Relaxed structures: P-3m1 Ni2In3(10-10) on P4/nmm BiOCl(001)

4 cells of Ni2In3(10-10) on 6 of BiOCl(001), with [1-210] along [120]; the film is strained by +3.5% and −4.7% in the plane and +0.9% along its normal. The learned potential PET-MAD placed the film on the substrate, for up to three pairs of terminations. DFT then relaxed up to 6 Å on each side of the interface, with the rest of the substrate held and the rest of the film rigid, and the same atoms of each slab alone.

The interface (36 Bi, 36 Cl, 48 In, 32 Ni and 36 O atoms), relaxed in r2SCAN+rVV10:
188
Lattice="3.8929 7.7858 0 -7.7858 7.7858 0 0 0 50.4" pbc="T T F"
Cl -1.947 3.897 7.012
Cl 1.946 3.897 7.012
Cl -5.84 7.79 7.012
Cl -1.947 7.79 7.012
Cl 1.946 7.79 7.012
Cl -1.947 11.683 7.012
Bi -0.005 1.946 8.387
Bi -3.898 5.839 8.387
Bi -0.005 5.839 8.387
Bi -3.898 9.732 8.387
Bi -0.005 9.732 8.387
Bi -3.898 13.625 8.387
O -0.001 0.004 9.642
O -1.948 1.949 9.64
O -3.894 3.897 9.642
O -0.001 3.897 9.642
O -5.841 5.842 9.64
O -1.948 5.842 9.64
O 1.945 5.842 9.64
O -3.894 7.79 9.642
O -0.001 7.79 9.642
O -5.841 9.735 9.64
O -1.948 9.735 9.64
O -3.894 11.683 9.642
Bi -1.948 3.897 10.89
Bi 1.944 3.898 10.89
Bi -5.841 7.79 10.89
Bi -1.948 7.79 10.89
Bi 1.944 7.79 10.89
Bi -1.949 11.683 10.89
Cl 0 1.947 12.229
Cl -3.893 5.839 12.229
Cl 0 5.839 12.229
Cl -3.893 9.732 12.229
Cl 0 9.732 12.229
Cl -3.893 13.625 12.229
Cl -1.946 3.893 14.404
Cl 1.946 3.893 14.404
Cl -5.839 7.786 14.404
Cl -1.947 7.786 14.404
Cl 1.947 7.786 14.404
Cl -1.947 11.679 14.404
Bi 0 1.947 15.735
Bi -3.893 5.839 15.735
Bi 0 5.839 15.735
Bi -3.893 9.732 15.735
Bi 0 9.732 15.735
Bi -3.893 13.625 15.735
O 0 0 16.993
O -1.946 1.946 16.993
O -3.893 3.893 16.993
O 0 3.893 16.993
O -5.839 5.839 16.993
O -1.947 5.839 16.993
O 1.947 5.839 16.993
O -3.893 7.786 16.993
O 0 7.786 16.993
O -5.839 9.732 16.993
O -1.947 9.732 16.993
O -3.893 11.679 16.993
Bi -1.946 3.893 18.251
Bi 1.946 3.893 18.251
Bi -5.839 7.786 18.251
Bi -1.947 7.786 18.251
Bi 1.947 7.786 18.251
Bi -1.947 11.679 18.251
Cl 0 1.947 19.581
Cl -3.893 5.839 19.581
Cl 0 5.839 19.581
Cl -3.893 9.732 19.581
Cl 0 9.732 19.581
Cl -3.893 13.625 19.581
Cl -1.946 3.893 21.756
Cl 1.946 3.893 21.756
Cl -5.839 7.786 21.756
Cl -1.947 7.786 21.756
Cl 1.947 7.786 21.756
Cl -1.947 11.679 21.756
Bi 0.001 1.951 23.078
Bi -3.893 5.833 23.07
Bi 0.002 5.835 23.073
Bi -3.892 9.731 23.071
Bi -0.001 9.734 23.068
Bi -3.892 13.635 23.067
O -3.881 3.883 24.33
O -0.004 3.907 24.324
O 1.944 5.84 24.34
O -1.945 5.86 24.322
O -3.899 7.783 24.322
O -5.843 9.736 24.326
O -1.932 9.731 24.327
O 1.948 9.723 24.332
O -3.899 11.683 24.333
O -1.957 13.613 24.33
O -3.895 15.557 24.337
O 0.011 7.796 24.352
Bi -1.958 3.901 25.564
Bi -5.823 7.776 25.569
Bi -1.957 7.789 25.564
Bi 1.941 7.794 25.556
Bi -5.816 11.676 25.561
Bi -1.959 11.679 25.576
Cl 0.014 1.962 26.844
Cl -3.906 5.827 26.866
Cl -3.934 9.73 26.871
Cl -0.151 5.93 27.053
Cl 0.221 9.765 27.094
Cl -3.866 13.475 27.094
Ni -3.849 12.483 29.429
In -0.503 1.504 29.539
Ni -0.97 6.528 29.529
In -3.392 7.387 29.451
Ni 0.903 10.35 29.484
In -1.467 11.305 29.459
In 1.459 5.373 29.598
Ni -5.82 8.511 29.66
In -1.091 4.111 30.471
In -5.867 6.12 30.524
In -3.929 10.042 30.453
In 0.905 7.998 30.553
Ni 1.425 3.072 30.699
Ni -3.438 5.061 30.705
Ni 3.4 7.008 30.729
Ni -1.481 8.963 30.668
In -1.729 6.707 31.963
In -6.602 8.665 32.031
In 0.212 10.601 31.955
In -4.588 12.536 31.957
In 0.381 3.577 33.105
In -4.48 5.499 33.129
In 2.323 7.436 33.142
In -2.544 9.401 33.093
Ni -2.073 4.502 33.23
Ni -0.13 8.403 33.237
Ni -4.996 10.367 33.235
Ni -3.044 14.234 33.238
Ni 0.462 1.2 34.474
In -1.997 2.164 34.492
Ni 2.408 5.093 34.474
In -0.051 6.057 34.492
Ni -2.458 7.039 34.474
In -4.917 8.003 34.492
Ni -0.511 10.932 34.474
In -2.97 11.896 34.492
In -2.744 4.802 35.754
In -0.797 8.695 35.754
In -5.664 10.641 35.754
In -3.717 14.534 35.754
In -0.565 1.604 37.013
In 1.382 5.497 37.013
Ni -1.08 6.459 37.033
In -3.484 7.444 37.013
Ni -5.946 8.406 37.033
Ni 0.867 10.352 37.033
In -1.538 11.337 37.013
Ni -4 12.299 37.033
Ni 1.427 3.147 38.276
In -1.037 4.112 38.291
Ni -3.439 5.094 38.276
In -5.903 6.058 38.291
Ni 3.374 7.04 38.276
In 0.909 8.004 38.291
Ni -1.493 8.986 38.276
In -3.957 9.951 38.291
In -1.738 6.745 39.578
In -6.604 8.692 39.578
In 0.209 10.638 39.578
In -4.657 12.585 39.578
In 0.382 3.596 40.769
Ni -2.07 4.532 40.847
In -4.485 5.543 40.769
In 2.328 7.489 40.769
Ni -0.123 8.425 40.847
In -2.538 9.436 40.769
Ni -4.989 10.372 40.847
Ni -3.043 14.265 40.847
Ni 0.496 1.209 42.106
Ni 2.442 5.102 42.106
Ni -2.424 7.048 42.106
Ni -0.477 10.941 42.106
In -1.946 2.201 42.266
In 0 6.094 42.266
In -4.866 8.041 42.266
In -2.919 11.934 42.266
In -3.046 4.957 43.409
In -1.1 8.85 43.409
In -5.966 10.797 43.409
In -4.02 14.69 43.409

The strained slab of P-3m1 Ni2In3(10-10) alone (48 In and 32 Ni atoms), relaxed in r2SCAN+rVV10:
80
Lattice="3.8929 7.7858 0 -7.7858 7.7858 0 0 0 28" pbc="T T F"
In -0.44 1.506 7.01
In 1.505 5.398 7.009
In -3.359 7.348 7.008
In -1.413 11.239 7.008
Ni -0.931 6.529 7.248
Ni -5.795 8.48 7.247
Ni 1.016 10.422 7.248
Ni -3.851 12.369 7.248
In -0.969 4.12 8.123
In -5.835 6.068 8.115
In 0.977 8.012 8.121
In -3.887 9.96 8.124
Ni 1.5 3.089 8.264
Ni -3.367 5.038 8.263
Ni 3.446 6.982 8.264
Ni -1.419 8.93 8.264
In -1.747 6.72 9.614
In -6.612 8.664 9.614
In 0.2 10.613 9.614
In -4.666 12.558 9.614
In 0.403 3.558 10.739
In -4.465 5.505 10.736
In 2.349 7.451 10.738
In -2.516 9.398 10.74
Ni -2.053 4.503 10.857
Ni -0.105 8.395 10.857
Ni -4.972 10.341 10.857
Ni -3.026 14.234 10.857
Ni 0.47 1.198 12.098
In -1.989 2.162 12.116
Ni 2.416 5.09 12.098
In -0.043 6.055 12.116
Ni -2.45 7.037 12.098
In -4.909 8.001 12.116
Ni -0.504 10.93 12.098
In -2.963 11.894 12.116
In -2.736 4.8 13.377
In -0.79 8.693 13.377
In -5.656 10.639 13.377
In -3.709 14.532 13.377
In -0.557 1.602 14.637
In 1.39 5.495 14.637
In -3.476 7.441 14.637
In -1.53 11.334 14.637
Ni -1.072 6.457 14.656
Ni -5.938 8.403 14.656
Ni 0.875 10.35 14.656
Ni -3.992 12.296 14.656
Ni 1.435 3.145 15.9
In -1.029 4.109 15.914
Ni -3.431 5.091 15.9
In -5.895 6.056 15.914
Ni 3.382 7.038 15.9
In 0.917 8.002 15.914
Ni -1.485 8.984 15.9
In -3.949 9.949 15.914
In -1.73 6.743 17.201
In -6.596 8.689 17.201
In 0.217 10.636 17.201
In -4.649 12.582 17.201
In 0.39 3.594 18.392
In -4.477 5.541 18.392
In 2.336 7.487 18.392
In -2.53 9.434 18.392
Ni -2.062 4.53 18.471
Ni -0.115 8.423 18.471
Ni -4.981 10.369 18.471
Ni -3.035 14.262 18.471
Ni 0.504 1.206 19.729
Ni 2.45 5.099 19.729
Ni -2.416 7.046 19.729
Ni -0.469 10.939 19.729
In -1.938 2.199 19.89
In 0.008 6.092 19.89
In -4.858 8.038 19.89
In -2.911 11.931 19.89
In -3.038 4.955 21.032
In -1.092 8.848 21.032
In -5.958 10.794 21.032
In -4.012 14.687 21.032

The interface (36 Bi, 36 Cl, 48 In, 32 Ni and 36 O atoms), relaxed in r2SCAN+rVV10:
188
Lattice="3.8929 7.7858 0 -7.7858 7.7858 0 0 0 50.4" pbc="T T F"
Cl -1.947 3.897 6.911
Cl 1.946 3.897 6.911
Cl -5.84 7.79 6.911
Cl -1.947 7.79 6.911
Cl 1.946 7.79 6.911
Cl -1.947 11.683 6.911
Bi -0.005 1.946 8.287
Bi -3.898 5.839 8.287
Bi -0.005 5.839 8.287
Bi -3.898 9.732 8.287
Bi -0.005 9.732 8.287
Bi -3.898 13.625 8.287
O -0.001 0.004 9.541
O -1.948 1.949 9.539
O -3.894 3.897 9.541
O -0.001 3.897 9.541
O -5.841 5.842 9.539
O -1.948 5.842 9.539
O 1.945 5.842 9.539
O -3.894 7.79 9.541
O -0.001 7.79 9.541
O -5.841 9.735 9.539
O -1.948 9.735 9.539
O -3.894 11.683 9.541
Bi -1.948 3.897 10.789
Bi 1.944 3.898 10.789
Bi -5.841 7.79 10.789
Bi -1.948 7.79 10.789
Bi 1.944 7.79 10.789
Bi -1.949 11.683 10.789
Cl 0 1.947 12.129
Cl -3.893 5.839 12.129
Cl 0 5.839 12.129
Cl -3.893 9.732 12.129
Cl 0 9.732 12.129
Cl -3.893 13.625 12.129
Cl -1.946 3.893 14.304
Cl 1.946 3.893 14.304
Cl -5.839 7.786 14.304
Cl -1.947 7.786 14.304
Cl 1.947 7.786 14.304
Cl -1.947 11.679 14.304
Bi 0 1.947 15.634
Bi -3.893 5.839 15.634
Bi 0 5.839 15.634
Bi -3.893 9.732 15.634
Bi 0 9.732 15.634
Bi -3.893 13.625 15.634
O 0 0 16.892
O -1.946 1.946 16.892
O -3.893 3.893 16.892
O 0 3.893 16.892
O -5.839 5.839 16.892
O -1.947 5.839 16.892
O 1.947 5.839 16.892
O -3.893 7.786 16.892
O 0 7.786 16.892
O -5.839 9.732 16.892
O -1.947 9.732 16.892
O -3.893 11.679 16.892
Bi -1.946 3.893 18.15
Bi 1.946 3.893 18.15
Bi -5.839 7.786 18.15
Bi -1.947 7.786 18.15
Bi 1.947 7.786 18.15
Bi -1.947 11.679 18.15
Cl 0 1.947 19.481
Cl -3.893 5.839 19.481
Cl 0 5.839 19.481
Cl -3.893 9.732 19.481
Cl 0 9.732 19.481
Cl -3.893 13.625 19.481
Cl -1.946 3.893 21.655
Cl 1.946 3.893 21.655
Cl -5.839 7.786 21.655
Cl -1.947 7.786 21.655
Cl 1.947 7.786 21.655
Cl -1.947 11.679 21.655
Bi 0.006 1.945 22.96
Bi -3.888 5.848 22.976
Bi -0.006 5.839 22.973
Bi -3.894 9.734 22.976
Bi -0.004 9.733 22.961
Bi -3.891 13.627 22.971
O 0.001 0.006 24.222
O -1.941 1.956 24.211
O 0.003 3.893 24.225
O -1.949 5.842 24.23
O 1.953 5.836 24.224
O -3.904 7.787 24.245
O 0.011 7.786 24.226
O -5.841 9.735 24.229
O -1.947 9.726 24.228
O -3.89 11.678 24.229
O -0.007 11.682 24.215
O -1.951 13.628 24.232
Bi 1.928 7.797 25.443
Bi -1.945 3.89 25.454
Bi 1.938 3.898 25.467
Bi -5.829 7.793 25.458
Bi -1.938 7.793 25.503
Bi -1.939 11.664 25.451
Cl 0.043 9.735 26.777
Cl -3.878 13.619 26.846
Cl -0.046 2.002 26.858
Cl -3.96 5.826 26.857
Cl 0.05 5.835 26.858
Cl -3.885 9.716 26.877
In -1.663 8.231 29.42
In -3.461 4.324 29.539
In -6.338 10.159 29.483
In -4.544 14.133 29.57
In 0.221 5.14 30.582
In -4.633 7.121 30.616
In 2.191 9.091 30.602
In -2.694 11.01 30.581
Ni -0.292 10.024 30.744
Ni -2.197 6.154 30.784
Ni -7.054 8.119 30.78
Ni -5.133 12.001 30.764
Ni 0.366 2.831 31.966
Ni -4.475 4.806 32.006
Ni 2.319 6.744 32.046
In -0.143 7.658 32.047
Ni -2.542 8.692 31.986
In -4.998 9.609 32.132
In -3.051 13.49 32.107
In -2.077 3.764 32.152
In 0.056 0.63 33.276
In 1.98 4.511 33.268
In -2.865 6.483 33.278
In -0.928 10.362 33.26
In -0.636 3.264 34.591
Ni -3.121 4.236 34.596
In 1.291 7.164 34.557
Ni -1.168 8.131 34.591
In -3.556 9.109 34.581
Ni -6.035 10.073 34.608
In -1.618 12.998 34.576
Ni -4.101 13.962 34.596
Ni -0.599 0.918 35.834
Ni 1.347 4.811 35.834
Ni -3.519 6.757 35.834
Ni -1.572 10.65 35.834
In -1.112 5.775 35.852
In -5.978 7.721 35.852
In 0.835 9.668 35.852
In -4.031 11.614 35.852
In 1.061 2.573 37.114
In -3.805 4.52 37.114
In 3.008 6.466 37.114
In -1.858 8.413 37.114
In 0.321 5.215 38.373
Ni -2.141 6.177 38.393
In -4.545 7.162 38.373
Ni -7.007 8.123 38.393
In 2.267 9.108 38.373
Ni -0.194 10.07 38.393
In -2.599 11.055 38.373
Ni -5.06 12.016 38.393
Ni 0.364 2.875 39.63
Ni -4.502 4.822 39.63
Ni 2.311 6.768 39.63
Ni -2.556 8.715 39.63
In -2.079 3.821 39.73
In -0.133 7.714 39.73
In -4.999 9.661 39.73
In -3.052 13.554 39.73
In 0.086 0.646 40.878
In 2.033 4.539 40.878
In -2.833 6.486 40.878
In -0.887 10.379 40.878
Ni -3.159 4.278 42.231
Ni -1.213 8.171 42.231
Ni -6.079 10.117 42.231
Ni -4.132 14.01 42.231
In -0.7 3.258 42.353
In 1.247 7.151 42.353
In -3.62 9.097 42.353
In -1.673 12.99 42.353
Ni -0.743 0.852 43.236
Ni 1.203 4.745 43.236
Ni -3.663 6.691 43.236
Ni -1.716 10.584 43.236
In -1.232 5.878 43.521
In -6.098 7.824 43.521
In 0.715 9.771 43.521
In -4.151 11.717 43.521

The strained slab of P-3m1 Ni2In3(10-10) alone (48 In and 32 Ni atoms), relaxed in r2SCAN+rVV10:
80
Lattice="3.8929 7.7858 0 -7.7858 7.7858 0 0 0 28" pbc="T T F"
In -3.516 4.367 6.983
In -1.572 8.261 6.984
In -6.431 10.204 6.982
In -4.491 14.099 6.984
In 0.231 5.173 8.131
In -4.635 7.121 8.132
In 2.178 9.068 8.132
In -2.688 11.014 8.133
Ni -2.208 6.172 8.264
Ni -7.075 8.118 8.264
Ni -0.261 10.065 8.264
Ni -5.128 12.011 8.264
Ni 0.367 2.848 9.52
Ni -4.5 4.795 9.52
Ni 2.313 6.741 9.521
Ni -2.553 8.688 9.521
In -2.092 3.776 9.61
In -0.146 7.669 9.609
In -5.012 9.616 9.611
In -3.065 13.509 9.61
In 0.038 0.63 10.782
In 1.985 4.522 10.782
In -2.881 6.468 10.782
In -0.934 10.361 10.782
In -0.663 3.267 12.081
Ni -3.138 4.234 12.106
In 1.284 7.16 12.081
Ni -1.191 8.127 12.105
In -3.582 9.107 12.081
Ni -6.057 10.074 12.106
In -1.636 12.999 12.081
Ni -4.111 13.967 12.106
Ni -0.622 0.918 13.348
Ni 1.325 4.811 13.348
Ni -3.542 6.757 13.348
Ni -1.595 10.65 13.348
In -1.134 5.775 13.367
In -6 7.721 13.367
In 0.812 9.668 13.367
In -4.054 11.614 13.367
In 1.039 2.573 14.628
In -3.827 4.52 14.628
In 2.985 6.466 14.628
In -1.881 8.413 14.628
In 0.298 5.215 15.888
Ni -2.163 6.177 15.907
In -4.568 7.162 15.888
Ni -7.03 8.123 15.907
In 2.245 9.108 15.888
Ni -0.217 10.07 15.907
In -2.622 11.055 15.888
Ni -5.083 12.016 15.907
Ni 0.342 2.875 17.145
Ni -4.525 4.822 17.145
Ni 2.288 6.768 17.145
Ni -2.578 8.715 17.145
In -2.102 3.821 17.245
In -0.155 7.714 17.245
In -5.021 9.661 17.245
In -3.075 13.554 17.245
In 0.064 0.646 18.392
In 2.01 4.539 18.392
In -2.856 6.486 18.392
In -0.91 10.379 18.392
Ni -3.182 4.278 19.745
Ni -1.235 8.171 19.745
Ni -6.101 10.117 19.745
Ni -4.155 14.01 19.745
In -0.723 3.258 19.867
In 1.224 7.151 19.867
In -3.642 9.097 19.867
In -1.696 12.99 19.867
Ni -0.766 0.852 20.75
Ni 1.181 4.745 20.75
Ni -3.685 6.691 20.75
Ni -1.739 10.584 20.75
In -1.254 5.878 21.036
In -6.12 7.824 21.036
In 0.692 9.771 21.036
In -4.174 11.717 21.036
